Relaxed point defects in Ni2Si (P-62m)

Each is one defect in a periodic cell, named by the atoms that it adds and removes. Nearby atoms may have rearranged, and its site needn't be the most stable one. Unless it was free, the lattice is the bulk crystal's, which may come from another functional.

One interstitial C atom (CNi12Si6), relaxed in r2SCAN with the lattice free:
19
Lattice="0 0 -5.4782 -6.4619 -0.0029 0 -3.2285 5.6725 0" pbc="T T T"
Si -0.048 0.074 -4.093
Ni -5.438 2.217 -4.093
C -3.651 2.874 -4.093
Ni -8.369 3.678 -4.093
Ni -5.655 5.588 -4.093
Ni -4.628 0.02 -2.707
Ni -0.951 1.654 -2.678
Si -6.512 3.8 -2.654
Ni -4.181 4.015 -2.69
Si -3.199 1.772 -2.634
Si -0.008 0.014 -1.354
Ni -5.215 2.102 -1.354
Ni -2.068 3.53 -1.354
Ni -5.619 5.597 -1.354
Si -3.199 1.772 -0.075
Si -6.512 3.8 -0.055
Ni -4.628 0.02 -0.001
Ni -0.951 1.654 -0.03
Ni -4.181 4.015 -0.018
